Relaxed structures: monolayer PdS2 on VS2

The learned potential PET-MAD placed the sheet on the contact. DFT then relaxed the sheet and the contact's outer planes.

The sheet on a slab of the contact (Pd6S52V20), relaxed in r2SCAN+rVV10:
78
Lattice="0 5.5261 0 -16.221 0 0 0 0 27.2493" pbc="T T F"
S -14.599 0.921 7.133
S -11.355 0.921 7.133
S -8.111 0.921 7.133
S -4.866 0.921 7.133
S -1.622 0.921 7.133
S -12.977 3.684 7.133
S -9.733 3.684 7.133
S -6.488 3.684 7.133
S -3.244 3.684 7.133
S 0 3.684 7.133
V -12.977 1.842 8.576
V -9.733 1.842 8.576
V -6.488 1.842 8.576
V -3.244 1.842 8.576
V 0 1.842 8.576
V -14.599 4.605 8.576
V -11.355 4.605 8.576
V -8.111 4.605 8.576
V -4.866 4.605 8.576
V -1.622 4.605 8.576
S -12.977 0 10.007
S -9.733 0 10.007
S -6.488 0 10.007
S -3.244 0 10.007
S 0 0 10.007
S -14.599 2.763 10.007
S -11.355 2.763 10.007
S -8.111 2.763 10.007
S -4.866 2.763 10.007
S -1.622 2.763 10.007
S -4.868 0.824 12.927
S -8.121 0.98 12.929
S -1.609 0.982 12.931
S -12.978 3.587 12.927
S -9.719 3.74 12.932
S -0.009 3.748 12.928
S -14.615 0.887 12.994
S -11.328 0.878 12.993
S -3.216 3.641 12.993
S -6.504 3.65 12.995
V -12.966 1.547 14.324
V -4.853 4.31 14.324
V -6.415 1.711 14.369
V -3.334 1.686 14.365
V -9.597 2.076 14.439
V -0.119 2.088 14.44
V -14.521 4.469 14.368
V -11.443 4.452 14.366
V -8.235 4.843 14.441
V -1.489 4.848 14.439
S -16.176 0.072 15.814
S -9.764 0.062 15.823
S -14.596 2.72 15.832
S -11.356 2.705 15.816
S -8.073 2.827 15.828
S -1.661 2.833 15.808
S -6.481 5.474 15.811
S -3.241 5.476 15.836
S -4.859 2.657 15.862
S -12.974 5.42 15.863
S -12.427 1.491 18.802
S -7.02 1.492 18.814
S -1.62 1.464 18.779
S -0.013 4.227 18.779
S -10.835 4.256 18.815
S -5.428 4.254 18.8
Pd -15.681 0.865 19.406
Pd -10.275 0.886 19.436
Pd -4.866 0.878 19.425
Pd -12.989 3.641 19.428
Pd -7.58 3.649 19.435
Pd -2.173 3.628 19.405
S -2.72 0.249 20.078
S -13.542 0.264 20.084
S -8.131 0.27 20.097
S -15.135 3.012 20.08
S -9.724 3.034 20.097
S -4.313 3.027 20.081

The sheet on a slab of the contact (Pd8S72V28), relaxed in r2SCAN+rVV10:
108
Lattice="5.407 0 0 0 22.1043 0 0 0 27.6845" pbc="T T F"
S 3.605 0 7.13
S 0.901 1.579 7.13
S 3.605 3.158 7.13
S 0.901 4.737 7.13
S 3.605 6.316 7.13
S 0.901 7.894 7.13
S 3.605 9.473 7.13
S 0.901 11.052 7.13
S 3.605 12.631 7.13
S 0.901 14.21 7.13
S 3.605 15.789 7.13
S 0.901 17.368 7.13
S 3.605 18.947 7.13
S 0.901 20.525 7.13
V 1.802 0 8.602
V 4.506 1.579 8.602
V 1.802 3.158 8.602
V 4.506 4.737 8.602
V 1.802 6.316 8.602
V 4.506 7.894 8.602
V 1.802 9.473 8.602
V 4.506 11.052 8.602
V 1.802 12.631 8.602
V 4.506 14.21 8.602
V 1.802 15.789 8.602
V 4.506 17.368 8.602
V 1.802 18.947 8.602
V 4.506 20.525 8.602
S 0 0 10.059
S 2.703 1.579 10.059
S 0 3.158 10.059
S 2.703 4.737 10.059
S 0 6.316 10.059
S 2.703 7.894 10.059
S 0 9.473 10.059
S 2.703 11.052 10.059
S 0 12.631 10.059
S 2.703 14.21 10.059
S 0 15.789 10.059
S 2.703 17.368 10.059
S 0 18.947 10.059
S 2.703 20.525 10.059
S 0.944 1.581 13.047
S 0.829 4.698 13.037
S 3.535 6.343 13.019
S 0.921 7.903 12.991
S 3.657 9.476 12.958
S 0.887 11.056 13.019
S 3.524 12.632 13.009
S 3.593 0.013 13.121
S 3.635 3.141 13.055
S 0.845 14.26 13.073
S 3.642 15.819 13.051
S 0.932 17.376 13.072
S 3.547 18.931 13.134
S 0.814 20.549 13.089
V 4.282 4.878 14.448
V 1.568 6.207 14.423
V 1.547 12.686 14.43
V 1.941 3.059 14.549
V 4.639 8.023 14.495
V 2.014 9.427 14.489
V 4.489 11.051 14.469
V 4.337 14.096 14.475
V 1.621 19.064 14.536
V 4.25 20.477 14.522
V 1.777 0.011 14.558
V 4.727 1.65 14.604
V 1.996 15.911 14.583
V 4.698 17.237 14.609
S 2.722 7.883 15.882
S 2.669 11.058 15.897
S 5.38 0.007 16.019
S 2.757 1.592 16.015
S 0.022 3.217 15.974
S 2.618 4.784 15.97
S 5.329 6.333 15.971
S 0.051 9.498 15.954
S 5.318 12.624 15.995
S 2.634 14.175 15.969
S 0.035 15.741 16.013
S 2.739 17.388 16.007
S 5.338 18.953 16.05
S 2.606 20.529 16.062
S 3.433 9.697 18.733
S 1.838 6.88 18.782
S 3.446 4.086 18.922
S 1.845 12.501 18.858
S 3.434 15.274 19.037
S 1.828 1.331 19.108
S 1.834 18.001 19.202
S 3.448 20.711 19.241
Pd 3.993 6.29 19.415
Pd 1.285 9.066 19.35
Pd 3.994 11.844 19.433
Pd 1.285 3.53 19.585
Pd 1.282 14.613 19.62
Pd 3.994 0.78 19.776
Pd 3.995 17.375 19.804
Pd 1.282 20.133 19.873
S 4.546 8.458 20.004
S 0.73 5.714 20.123
S 0.731 11.2 20.06
S 4.547 13.951 20.218
S 4.55 2.966 20.307
S 0.726 16.716 20.427
S 0.727 0.198 20.484
S 4.552 19.505 20.546
